Relaxed point defects in AsV3Ag4Hg4O16 (Pm)

Each is one defect in a periodic cell, named by the atoms that it adds and removes. Nearby atoms may have rearranged, and its site needn't be the most stable one. Unless it was free, the lattice is the bulk crystal's, which may come from another functional.

One interstitial O atom (Ag16As4Hg16O65V12, charge -1, atomic moments summing to 0.9 μB), loosely relaxed in r2SCAN:
113
Lattice="-10.1851 -7.1687 -0.0216 10.1851 -7.1687 0.0216 0.0038 -7.1687 10.8928" pbc="T T T"
Ag -3.505 -10.742 0.043
Hg 0.016 -1.781 0.01
Ag -3.55 -3.582 0.071
V -3.348 -7.209 0.184
V 6.888 -7.165 0.227
O -1.618 -7.205 0.392
O 8.621 -7.157 0.574
O -3.933 -5.754 0.872
O 6.228 -5.727 0.911
O -3.969 -8.613 0.983
O 6.232 -8.586 0.968
O -1.363 -10.697 1.207
O -1.354 -3.577 1.216
O 3.655 -3.599 1.566
O 3.664 -10.965 1.666
O 1.173 -12.999 1.76
O -8.916 -8.657 1.751
O 1.149 -8.654 1.805
O 1.075 -5.787 1.758
O 3.426 -7.163 1.934
O -6.677 -7.173 2.258
As 1.769 -7.191 2.432
As 1.809 -14.386 2.529
Hg 5.007 -9.024 2.68
Ag -1.582 -7.077 2.72
Hg 5.02 -5.327 2.667
Ag 1.481 -3.641 2.743
Ag -1.41 -14.234 2.766
Hg 5.104 -12.543 2.796
Ag 1.449 -10.856 2.777
Hg -5.087 -8.986 2.807
V -1.728 -10.647 2.896
V -1.747 -3.599 2.903
O -3.45 -10.809 3.199
O 6.699 -10.742 3.204
O -1.205 -9.144 3.597
O -1.125 -5.045 3.613
O -0.851 -11.888 3.67
O 9.181 -9.445 3.704
O -3.762 -7.066 3.887
O 1.563 -7.158 4.115
O 5.674 -7.141 4.129
O 1.373 -14.368 4.161
O -6.252 -12.032 4.489
O 3.837 -9.412 4.454
O 3.882 -12.197 4.626
O -6.279 -9.233 4.588
O -1.853 -14.234 4.936
O -8.629 -10.752 5.079
O 1.514 -10.768 5.182
V 3.265 -10.767 5.334
V -6.9 -10.689 5.312
Ag 3.606 -7.142 5.34
Hg 0.013 -8.891 5.392
V -3.46 -14.294 5.482
Ag 3.475 -14.321 5.474
Ag -3.511 -10.754 5.522
Ag 6.671 -10.742 5.539
Hg 0.041 -5.364 5.457
Hg -0.015 -16.015 5.596
V -3.314 -7.11 5.561
Hg -0.004 -12.554 5.661
O -1.574 -7.084 5.821
O -3.895 -8.557 6.24
O -3.681 -15.74 6.411
O 6.199 -12.901 6.394
O -3.753 -12.884 6.485
O 8.839 -10.787 6.658
O -1.359 -10.631 6.685
O -6.374 -10.806 6.961
O 3.854 -10.636 6.965
O 1.788 -15.878 7.083
O 2.129 -12.931 7.083
O -0.088 -14.177 7.151
O 1.171 -8.604 7.245
O 1.232 -5.761 7.28
O -6.672 -14.391 7.666
As 1.607 -14.359 7.898
As 1.817 -7.203 7.984
Hg 4.961 -16.128 8.123
Hg 4.926 -12.579 8.123
Hg -5.092 -12.519 8.147
Ag 1.616 -10.82 8.081
Hg 5.115 -9.005 8.137
Ag -1.679 -7.166 8.139
Ag 1.644 -17.923 8.197
V -1.786 -17.983 8.307
Ag -1.915 -14.347 8.292
V -1.868 -10.595 8.329
O 3.513 -14.512 8.474
O 6.67 -10.794 8.613
O -3.619 -10.525 8.56
O -1.158 -19.416 9.043
O -1.089 -16.595 9.038
O -1.318 -12.022 9.096
O -1.173 -9.219 9.104
O -3.815 -14.433 9.398
O 6.529 -14.351 9.455
O -8.71 -14.381 9.624
O 1.155 -14.315 9.558
O -6.211 -12.23 9.984
O 3.954 -9.396 10.024
O 3.946 -12.206 10.071
O 3.977 -16.612 10.286
O 1.549 -10.785 10.435
O 1.574 -17.999 10.535
Ag 3.46 -14.42 10.609
Hg 0.018 -19.774 10.835
Ag -6.519 -14.402 10.775
Hg -0.076 -12.54 10.815
V 3.272 -10.777 10.777
V 3.296 -18.052 10.869
Hg -0.002 -16.152 10.865

One interstitial Ag atom (Ag17As4Hg16O64V12, charge +1), loosely relaxed in r2SCAN:
113
Lattice="-10.1851 -7.1687 -0.0216 10.1851 -7.1687 0.0216 0.0038 -7.1687 10.8928" pbc="T T T"
Ag -3.532 -10.767 0.023
Ag -3.9 -3.49 0.019
Hg -0.046 -8.982 0.067
V -3.449 -7.248 0.098
V 6.846 -7.144 0.175
O -1.694 -7.225 0.317
O 8.568 -7.135 0.457
Ag -1.596 -5.108 0.653
O -4.123 -5.81 0.807
O -4.026 -8.653 0.888
O 6.151 -8.535 0.945
O 6.195 -5.711 0.882
O -1.401 -10.703 1.174
O -1.435 -3.151 1.344
O -6.454 -10.756 1.51
O 3.761 -10.77 1.496
O 1.149 -12.921 1.814
O 1.221 -8.638 1.817
O 1.016 -5.829 1.768
O -9.091 -8.594 1.886
O 3.448 -7.105 2.25
O -6.745 -7.177 2.265
As 1.753 -7.172 2.527
As 1.744 -14.334 2.577
Ag 1.483 -3.674 2.645
Hg -5.088 -12.499 2.721
Hg 5.043 -12.52 2.717
Ag 1.593 -10.783 2.718
Hg -5.131 -8.968 2.738
Ag -1.595 -14.164 2.768
Hg 5.033 -8.905 2.788
Ag -1.537 -7.018 2.822
V -1.795 -10.662 2.855
V -1.875 -3.353 3.018
O -3.521 -10.706 3.148
O 6.589 -10.699 3.207
O -1.117 -12.05 3.592
O -1.174 -9.209 3.573
O -1.143 -4.773 3.66
O 8.819 -9.089 3.837
O -3.743 -14.227 3.905
O -3.721 -7.065 3.884
O 1.403 -14.27 4.242
O 1.384 -7.147 4.187
O -6.269 -12.144 4.517
O -6.28 -9.32 4.539
O 3.951 -12.113 4.567
O 3.86 -9.294 4.573
O -8.65 -10.761 4.998
O 1.545 -10.791 5.108
Ag 3.713 -14.297 5.221
V -6.922 -10.743 5.276
V 3.284 -10.729 5.335
Ag 3.59 -7.107 5.328
Hg 0.007 -16.056 5.446
Hg -0.013 -8.911 5.388
Hg 0.001 -12.525 5.481
Ag -3.485 -10.77 5.498
Hg 0.007 -5.354 5.462
V -3.308 -14.269 5.577
Ag 6.615 -10.753 5.59
V -3.303 -7.114 5.562
O -1.573 -7.086 5.842
O -1.578 -14.2 5.89
O -3.902 -8.572 6.251
O 6.275 -8.555 6.284
O -3.997 -12.888 6.353
O 6.222 -12.897 6.378
O -1.33 -10.755 6.652
O 8.837 -10.727 6.684
O -6.48 -10.762 6.944
O 3.75 -10.737 7
O 1.327 -15.883 7.153
O 1.13 -8.615 7.239
O 1.188 -5.786 7.278
O 1.211 -13.029 7.36
O 3.612 -14.392 7.608
O -6.718 -14.413 7.689
As 1.932 -14.477 7.879
As 1.774 -7.219 7.985
Hg -5.17 -12.543 8.131
Ag 1.554 -10.746 8.065
Hg -5.058 -9.028 8.064
Hg 5.085 -8.988 8.102
Ag 1.565 -18.001 8.173
Ag -1.583 -14.339 8.248
Hg 5.12 -12.529 8.216
Ag -1.581 -7.176 8.216
V -1.756 -17.889 8.327
V -1.777 -10.758 8.321
O -3.513 -10.768 8.58
O 6.693 -10.701 8.603
O -1.14 -19.33 9.06
O -1.085 -16.464 9.054
O -1.147 -12.181 9.067
O -1.155 -9.333 9.065
O -3.845 -14.429 9.326
O 6.444 -14.345 9.393
O 1.63 -14.623 9.573
O -8.776 -14.393 9.626
O 3.984 -16.584 9.948
O -6.316 -12.215 9.941
O -6.197 -16.515 9.991
O 3.896 -12.193 9.989
Hg 0.826 -12.738 10.327
O 1.55 -17.919 10.517
O 1.587 -10.659 10.503
V 3.279 -17.951 10.731
Ag -6.619 -14.369 10.784
Ag 3.825 -14.43 10.802
V 3.345 -10.736 10.757
Hg -0.002 -19.734 10.878
Hg 0.003 -8.877 10.885

One interstitial Hg atom (Ag16As4Hg17O64V12, charge +2), loosely relaxed in r2SCAN:
113
Lattice="-10.1851 -7.1687 -0.0216 10.1851 -7.1687 0.0216 0.0038 -7.1687 10.8928" pbc="T T T"
Ag -3.488 -10.597 0.025
Hg 0.047 -12.549 0.106
V 6.906 -7.042 0.161
V -3.254 -6.904 0.193
Hg 0.022 -5.302 0.157
Ag -3.605 -3.444 0.153
O -1.508 -7.01 0.346
O 8.643 -7.066 0.484
O -3.877 -8.379 0.768
O 6.239 -8.44 0.873
O 6.268 -5.609 0.907
O -3.807 -5.554 1.1
O -1.335 -10.669 1.176
O -1.339 -3.456 1.202
O -6.428 -10.698 1.497
O 3.755 -10.687 1.602
O -8.905 -8.646 1.766
O 1.112 -8.548 1.823
O 1.308 -5.724 1.921
O 1.223 -12.973 1.995
O -6.572 -7.224 2.164
O 3.513 -7.277 2.305
As 1.933 -14.431 2.52
Hg -5.09 -8.96 2.645
As 1.821 -7.199 2.592
Ag 1.589 -10.67 2.662
Hg 5.053 -8.989 2.731
Hg 5.076 -5.344 2.66
Ag -1.605 -14.423 2.783
Hg 5.108 -12.486 2.829
V -1.812 -10.696 2.834
Ag -1.557 -7.218 2.785
Ag 1.643 -3.56 2.756
V -1.757 -3.522 2.874
O -3.551 -10.607 3.061
O 6.699 -10.591 3.182
O -1.205 -5.009 3.523
O -1.323 -12.177 3.583
O -1.122 -9.335 3.628
O 9.146 -9.327 3.713
O 6.408 -7.269 3.925
O -3.786 -7.219 3.905
O 1.656 -14.534 4.213
O 1.455 -7.252 4.254
O -6.184 -12.278 4.48
O 3.854 -12.267 4.543
O -6.225 -9.483 4.575
O 3.959 -9.446 4.694
Hg 0.373 -12.744 4.831
O -8.571 -10.918 5.073
O 1.525 -10.78 5.053
Ag 3.826 -14.478 5.349
V -6.839 -10.893 5.297
V 3.259 -10.856 5.339
Ag 3.654 -7.23 5.336
Hg 0.043 -5.494 5.329
Ag -3.595 -10.699 5.432
Hg 0.106 -16.241 5.488
V -3.333 -14.363 5.54
Ag 6.72 -10.794 5.505
Hg -0.003 -8.971 5.499
V -3.339 -7.175 5.572
O -1.533 -14.334 5.778
O -1.596 -7.174 5.78
O -3.905 -12.925 6.243
O 6.222 -12.906 6.31
O -3.906 -15.763 6.397
O -3.995 -8.559 6.376
O 8.873 -10.957 6.617
O -1.551 -10.523 6.702
O 3.644 -10.951 7.033
O -6.384 -10.889 6.98
O 1.107 -13.077 7.076
O 1.332 -15.889 7.224
O 1.229 -8.686 7.319
O 1.153 -5.837 7.261
Hg -1.285 -13.308 7.599
O -6.7 -14.343 7.715
O 3.507 -14.299 7.711
As 1.815 -14.401 7.925
Hg 4.766 -9.141 7.953
As 1.776 -7.224 8.02
Hg -5.173 -12.466 8.118
Ag -1.629 -7.075 8.082
Ag 1.593 -18.065 8.196
Hg 5.039 -16.111 8.216
Hg 5.14 -12.567 8.237
Ag 1.477 -10.928 8.165
V -1.697 -18.097 8.265
V -1.873 -10.483 8.37
Ag -2.719 -15.492 8.631
O 6.749 -10.799 8.571
O -3.563 -10.669 8.703
O -0.925 -16.675 8.947
O -1.087 -19.459 9.08
O -1.02 -11.891 9.089
O -1.261 -9.074 9.107
O 6.486 -14.221 9.378
O -3.788 -13.849 9.427
O 1.348 -14.312 9.554
O -8.728 -14.36 9.669
O 3.868 -16.487 10.01
O 3.895 -12.186 10.039
O 3.953 -9.378 9.962
O -6.224 -12.136 10.106
O 1.529 -10.76 10.526
O 1.549 -17.972 10.589
Ag -6.44 -14.35 10.658
V 3.293 -17.903 10.825
Hg 0.06 -16.056 10.819
Ag 3.561 -14.324 10.791
V 3.279 -10.757 10.759
Hg 0.034 -8.865 10.876

One interstitial Hg atom (Ag16As4Hg17O64V12, charge +1, atomic moments summing to 0.8 μB), relaxed in r2SCAN:
113
Lattice="-10.1851 -7.1687 -0.0216 10.1851 -7.1687 0.0216 0.0038 -7.1687 10.8928" pbc="T T T"
Ag -3.564 -10.549 0.007
Hg 0.033 -12.529 0.13
Ag -3.561 -3.411 0.11
V 6.906 -7.034 0.157
V -3.268 -6.918 0.246
Hg 0.025 -5.262 0.163
O -1.52 -7.019 0.312
O 8.633 -7.089 0.505
O -3.868 -8.374 0.893
O 6.203 -8.42 0.858
O 6.281 -5.585 0.879
O -1.388 -10.594 1.116
O -3.76 -5.523 1.129
O -1.356 -3.433 1.192
O -6.403 -10.665 1.524
O 3.78 -10.64 1.594
O -8.969 -8.567 1.772
O 1.11 -8.502 1.819
O 1.285 -5.671 1.918
O 1.238 -12.895 1.956
O -6.615 -7.192 2.183
O 3.504 -7.221 2.307
As 1.885 -14.363 2.537
Hg -5.085 -12.488 2.637
As 1.81 -7.151 2.581
Ag 1.571 -10.627 2.651
Hg -5.134 -8.94 2.716
Ag -1.571 -14.466 2.803
Hg 5.102 -12.465 2.799
V -1.826 -10.665 2.788
Hg 5.044 -8.962 2.754
Ag -1.563 -7.236 2.775
Ag 1.638 -3.476 2.759
V -1.774 -3.532 2.866
O -3.558 -10.591 3.08
O 6.687 -10.561 3.201
O -1.302 -12.16 3.442
O -1.252 -5.043 3.487
O -1.105 -9.333 3.617
O 9.189 -9.392 3.715
O -3.805 -7.22 3.922
O 6.285 -7.218 3.896
O 1.587 -14.447 4.217
O 1.452 -7.205 4.247
O 3.856 -12.257 4.513
O -6.176 -12.224 4.491
O -6.255 -9.436 4.636
O 3.871 -9.448 4.702
Hg 0.174 -12.717 5.014
O 1.48 -10.853 5.028
O -8.584 -10.905 5.08
V -6.851 -10.871 5.331
V 3.209 -10.883 5.323
Ag 3.682 -7.193 5.297
Hg 0.046 -5.475 5.288
Ag 3.764 -14.431 5.351
Ag -3.51 -10.767 5.443
Hg 0.074 -16.206 5.546
V -3.301 -14.363 5.48
O -1.534 -14.335 5.496
Ag 6.711 -10.828 5.522
Hg 0.003 -8.972 5.498
V -3.34 -7.189 5.577
O -1.593 -7.159 5.753
O -3.833 -12.946 6.267
O 6.203 -12.934 6.326
O 6.325 -8.621 6.342
O -3.941 -8.604 6.376
O 8.904 -11.004 6.623
O -1.449 -10.58 6.663
O 3.589 -11.01 7.029
O -6.388 -10.919 7.009
O 1.383 -15.94 7.249
O 1.064 -13.145 7.163
O 1.308 -8.703 7.276
O 1.126 -5.859 7.26
O -6.681 -14.305 7.692
O 3.53 -14.315 7.706
Hg 4.62 -9.149 7.796
Hg -1.256 -13.716 7.913
As 1.847 -14.451 7.965
As 1.792 -7.229 8.003
Hg -5.099 -12.468 8.13
Ag -1.618 -7.043 8.052
Ag 1.594 -18.108 8.218
Ag 1.419 -10.97 8.186
Hg -5.082 -8.976 8.176
V -1.682 -18.12 8.268
Hg 5.123 -12.58 8.262
V -1.777 -10.511 8.336
O 6.752 -10.833 8.537
Ag -2.967 -15.653 8.637
O -3.473 -10.736 8.684
O -0.941 -16.698 8.935
O -1.233 -9.041 9.031
O -1.076 -19.468 9.125
O -0.842 -11.788 9.099
O 6.512 -14.217 9.367
O -3.908 -13.927 9.525
O 1.434 -14.386 9.61
O -8.693 -14.385 9.652
O -6.115 -16.558 9.938
O 3.924 -16.502 9.967
O 3.896 -12.185 10.068
O -6.236 -12.138 10.111
O 1.594 -10.671 10.549
O 1.571 -17.923 10.601
Ag -6.419 -14.371 10.675
V 3.314 -17.887 10.815
Hg 0.034 -16.04 10.807
Ag 3.617 -14.349 10.801
V 3.328 -10.722 10.773
Hg 0.029 -8.853 10.836

One interstitial V atom (Ag16As4Hg16O64V13, charge +5), loosely relaxed in r2SCAN:
113
Lattice="-10.1851 -7.1687 -0.0216 10.1851 -7.1687 0.0216 0.0038 -7.1687 10.8928" pbc="T T T"
V 6.637 -7.394 0.048
Hg 0.049 -5.369 0.004
O 1.469 -10.695 0.061
V 3.259 -10.624 0.134
Ag -3.589 -3.693 0.088
O 8.436 -7.179 0.177
V -3.35 -7.087 0.201
O -1.634 -7.051 0.489
Hg -1.666 -12.366 0.733
O 5.93 -6.021 0.791
O 6.211 -8.799 0.882
O -4.022 -8.539 0.927
O -4.139 -5.718 0.905
O 1.014 -13.155 1.124
O -1.413 -3.61 1.155
O -1.412 -10.432 1.345
O -6.374 -10.712 1.365
O -8.858 -8.668 1.523
O 3.798 -10.62 1.724
O 1.302 -5.673 1.793
O 0.995 -8.471 1.869
O -6.759 -6.971 2.103
O 3.49 -7.287 2.239
As 1.767 -14.365 2.271
As 1.811 -7.118 2.546
Hg 5.016 -5.351 2.611
Ag 1.726 -3.547 2.673
Hg -5.076 -8.898 2.765
Ag -1.51 -7.162 2.791
V -1.714 -3.571 2.849
Hg 5.223 -12.508 2.93
Ag 1.648 -10.398 2.925
Hg 5.193 -8.948 2.918
Ag -1.451 -14.286 2.963
V -1.855 -10.586 3.079
O -3.563 -10.761 3.208
O 6.762 -10.702 3.274
O 9.239 -9.332 3.546
O -1.084 -5.005 3.545
O -1.121 -12.024 3.665
O 1.093 -14.108 3.775
O -1.325 -9.19 3.891
O 6.547 -7.305 3.897
O -3.646 -7.112 3.894
O 1.506 -7.122 4.221
O -6.134 -12.052 4.466
O 3.844 -12.13 4.546
O -6.294 -9.203 4.497
O 3.898 -9.304 4.71
O -8.536 -10.735 5.02
Ag 3.471 -14.239 5.237
V -6.816 -10.679 5.243
O 1.496 -10.693 5.165
Ag 3.784 -7.071 5.213
Hg 0.124 -5.435 5.303
Hg 0.082 -16.076 5.352
V 3.256 -10.738 5.39
Hg -0.062 -12.487 5.527
V -3.245 -14.454 5.566
Ag -3.617 -10.867 5.582
Ag 6.976 -10.905 5.629
Hg 0.033 -8.876 5.603
V -3.238 -7.179 5.577
O -1.522 -14.355 5.847
O -1.504 -7.085 5.963
O -3.936 -13.061 6.22
O -3.819 -8.644 6.218
O 6.206 -12.974 6.365
O 6.405 -8.762 6.403
O -1.428 -10.785 6.731
O 9.043 -11.041 6.893
O -6.361 -10.717 6.939
O 3.728 -10.83 7.038
O 1.388 -5.678 7.127
O 1.197 -12.938 7.248
O 1.049 -15.763 7.254
O 1.408 -8.544 7.331
O 3.443 -14.462 7.632
O -6.464 -14.196 7.729
Ag 1.651 -17.841 7.929
As 2.012 -7.065 7.852
As 1.767 -14.371 7.963
Hg 5.182 -9.087 8.042
Hg -5.173 -9.04 8.012
Hg 5.054 -12.615 8.113
Ag 1.587 -10.806 8.144
Ag -1.619 -14.387 8.202
Hg -5.058 -12.55 8.217
Ag -1.813 -7.38 8.186
V -1.873 -10.854 8.374
V -1.334 -18.15 8.538
O -3.664 -10.919 8.615
O 7.302 -11.544 9.018
O -1.128 -16.536 9.075
O -1.172 -12.244 9.078
O -1.281 -9.412 9.146
O 6.193 -14.637 9.28
O -3.71 -14.279 9.419
O -0.094 -19.219 9.485
O -8.593 -14.106 9.526
O 1.436 -14.38 9.633
O 4.055 -9.389 9.786
O 3.943 -12.197 9.891
O 3.866 -16.571 10.069
O -6.989 -12.267 10.217
V 1.344 -19.655 10.419
O 1.609 -10.752 10.448
Ag -3.706 -17.503 10.616
V 3.337 -10.767 10.631
Ag -6.23 -14.524 10.729
Ag 3.566 -14.326 10.767
Hg -0.045 -15.924 10.866
Hg -0.096 -9.035 10.879

One interstitial V atom (Ag16As4Hg16O64V13, charge +4, atomic moments summing to 0.9 μB), loosely relaxed in r2SCAN:
113
Lattice="-10.1851 -7.1687 -0.0216 10.1851 -7.1687 0.0216 0.0038 -7.1687 10.8928" pbc="T T T"
Hg 0.036 -5.362 0.021
O 1.45 -10.62 0.061
V 3.228 -10.619 0.109
V 6.668 -7.378 0.067
Ag -3.547 -3.681 0.065
O 8.467 -7.175 0.21
V -3.365 -7.076 0.193
O -1.65 -7.036 0.488
Hg -1.604 -12.336 0.67
O 5.963 -6.007 0.816
O 6.23 -8.789 0.888
O -4.031 -8.533 0.912
O -4.144 -5.705 0.9
O 1.054 -13.153 1.194
O -1.397 -3.603 1.17
O -1.414 -10.411 1.342
O -6.371 -10.715 1.377
O -8.865 -8.677 1.538
O 3.787 -10.626 1.703
O 1.313 -5.654 1.798
O 0.952 -8.435 1.877
O -6.742 -7.016 2.13
O 3.477 -7.29 2.244
As 1.776 -14.38 2.295
As 1.798 -7.107 2.552
Hg 5.014 -5.362 2.624
Ag 1.707 -3.541 2.695
Hg -5.092 -8.916 2.752
Ag -1.52 -7.173 2.794
Ag -1.459 -14.312 2.932
Hg 5.201 -12.505 2.904
Ag 1.64 -10.381 2.903
Hg 5.175 -8.966 2.897
V -1.715 -3.578 2.861
V -1.855 -10.598 3.069
O -3.563 -10.761 3.208
O 6.759 -10.711 3.272
O -1.126 -12.047 3.639
O 9.222 -9.338 3.573
O -1.087 -5.014 3.556
O 1.126 -14.16 3.819
O -1.321 -9.212 3.898
O 6.533 -7.311 3.895
O -3.668 -7.133 3.893
O 1.497 -7.106 4.227
O -6.155 -12.065 4.467
O 3.856 -12.145 4.546
O -6.294 -9.223 4.508
O 3.906 -9.315 4.706
O -8.548 -10.731 5.034
O 1.505 -10.714 5.142
Ag 3.479 -14.258 5.246
Ag 3.758 -7.082 5.243
V -6.829 -10.692 5.255
Hg 0.102 -5.431 5.34
Hg 0.067 -16.086 5.384
V 3.262 -10.751 5.381
Hg -0.051 -12.497 5.501
V -3.255 -14.449 5.562
Ag -3.622 -10.864 5.586
Ag 6.986 -10.899 5.635
Hg 0.047 -8.869 5.583
V -3.261 -7.188 5.576
O -1.53 -14.343 5.837
O -1.529 -7.097 5.95
O -3.948 -13.058 6.22
O -3.846 -8.646 6.237
O 6.198 -12.972 6.354
O 6.402 -8.754 6.405
O -1.424 -10.79 6.723
O 9.051 -11.029 6.875
O -6.367 -10.727 6.947
O 3.73 -10.841 7.031
O 1.445 -5.713 7.087
O 1.2 -12.934 7.239
O 1.078 -15.763 7.265
O 1.413 -8.574 7.292
O 3.457 -14.44 7.643
O -6.477 -14.243 7.743
As 1.99 -7.098 7.881
Ag 1.64 -17.866 7.964
As 1.778 -14.359 7.965
Hg 5.177 -9.085 8.046
Hg -5.173 -9.036 8.039
Hg 5.085 -12.605 8.13
Ag 1.579 -10.802 8.143
Ag -1.617 -14.361 8.196
Hg -5.097 -12.555 8.218
Ag -1.778 -7.346 8.192
V -1.873 -10.85 8.365
V -1.325 -18.139 8.536
O -3.66 -10.927 8.599
O -1.176 -16.502 9.045
O 7.304 -11.557 9.018
O -1.168 -12.235 9.076
O -1.28 -9.404 9.136
O 6.231 -14.615 9.298
O -0.09 -19.165 9.404
O -3.721 -14.26 9.412
O -8.66 -14.176 9.517
O 1.439 -14.35 9.633
O 4.052 -9.399 9.797
O 3.957 -12.205 9.907
O 3.869 -16.559 10.054
O -6.94 -12.245 10.184
V 1.377 -19.647 10.467
O 1.617 -10.766 10.451
Ag -3.677 -17.474 10.588
V 3.344 -10.776 10.642
Ag -6.275 -14.515 10.72
Hg -0.051 -15.914 10.832
Ag 3.576 -14.329 10.776
Hg -0.057 -9.013 10.841

One interstitial As atom (Ag16As5Hg16O64V12, charge +3), loosely relaxed in r2SCAN:
113
Lattice="-10.1851 -7.1687 -0.0216 10.1851 -7.1687 0.0216 0.0038 -7.1687 10.8928" pbc="T T T"
Hg 0.079 -12.6 0.016
Ag -3.502 -10.732 0.119
V -3.329 -7.145 0.064
V 6.905 -7.147 0.141
Hg 0.045 -5.454 0.069
Ag -3.46 -3.58 0.126
O -1.614 -7.22 0.37
O 8.647 -7.182 0.413
O 6.263 -8.597 0.791
O -4.02 -8.55 0.802
O -3.915 -5.71 0.837
O 6.287 -5.735 0.96
O -1.107 -10.775 1.314
O -1.242 -3.428 1.325
O 3.636 -3.554 1.521
O 3.79 -10.754 1.554
O -8.984 -8.64 1.785
O 1.155 -8.624 1.826
O 1.268 -5.778 1.813
O 0.929 -12.984 2.056
O -6.745 -7.042 2.174
O 3.512 -7.277 2.259
As 1.772 -14.396 2.524
Hg -5.297 -8.933 2.508
As 1.82 -7.225 2.53
Ag -1.633 -14.588 2.64
Ag 1.594 -10.771 2.603
Hg 5.019 -5.366 2.602
Hg 5.083 -9.017 2.66
Ag -1.729 -6.98 2.694
Hg -5.044 -5.344 2.697
Ag 1.471 -3.612 2.706
O -3.416 -10.592 2.907
V -1.712 -10.543 2.871
V -1.703 -3.507 2.971
O 6.741 -10.709 3.131
O -1.203 -9.075 3.572
O -1.1 -4.973 3.638
O 9.057 -9.275 3.899
O 6.53 -7.418 3.866
O -3.788 -7.103 3.997
O -1.182 -11.848 4.1
O 1.521 -14.552 4.229
O 1.462 -7.176 4.196
O -6.311 -12.12 4.302
O -6.215 -9.341 4.477
O 3.98 -12.097 4.56
O 4.118 -9.262 4.673
O -8.656 -10.787 5.028
O 1.648 -10.577 5.041
Hg 0.989 -12.662 5.146
V -6.934 -10.777 5.185
Ag -4.071 -10.284 5.18
Ag 3.824 -14.321 5.34
V 3.423 -10.659 5.343
Hg 0.089 -8.799 5.356
Ag 3.43 -7.073 5.41
V -3.506 -14.516 5.541
As -2.222 -11.875 5.55
Ag 6.727 -10.882 5.45
Hg -0.021 -5.391 5.522
Hg -0.029 -16.149 5.646
V -3.328 -7.095 5.654
O -1.922 -13.598 5.949
O -1.597 -7.166 5.9
O -4.669 -13.442 6.123
O -3.607 -15.986 6.395
O 6.247 -12.854 6.433
O -4.045 -8.471 6.46
O -1.148 -11.066 6.694
O 8.829 -10.839 6.714
O -6.423 -10.852 6.827
O 3.767 -10.727 7.021
O 1.233 -15.863 7.312
O 1.22 -5.832 7.293
O 0.863 -13.085 7.384
O 0.979 -8.664 7.373
O 3.423 -14.252 7.664
O -6.77 -14.519 7.815
As 1.763 -14.388 8.035
Hg -5.239 -12.613 8.101
Ag 1.558 -10.873 8.074
As 1.719 -7.278 8.056
Ag 1.693 -18.034 8.175
Hg -5.008 -16.171 8.172
Hg 5.074 -16.107 8.244
Ag -1.451 -14.335 8.247
Hg 5.083 -12.502 8.256
O -3.538 -10.956 8.271
Ag -1.548 -7.126 8.253
V -1.764 -17.936 8.365
V -1.851 -10.852 8.406
O 6.695 -10.769 8.699
O -1.121 -16.476 9.038
O -1.103 -19.331 9.119
O -1.442 -9.36 9.083
O -3.736 -14.305 9.272
O 6.479 -14.247 9.375
O -1.332 -12.164 9.354
O -8.857 -14.398 9.694
O 1.47 -14.424 9.707
O 3.963 -16.529 9.97
O -6.209 -12.187 10.022
O 3.885 -12.188 10.038
O 3.893 -9.372 9.979
O 1.488 -10.76 10.434
O 1.616 -17.978 10.542
Ag -6.523 -14.377 10.676
V 3.227 -10.753 10.735
V 3.344 -17.942 10.771
Hg 0.051 -16.117 10.842
Ag 3.674 -14.35 10.777
Hg 0.005 -8.981 10.803
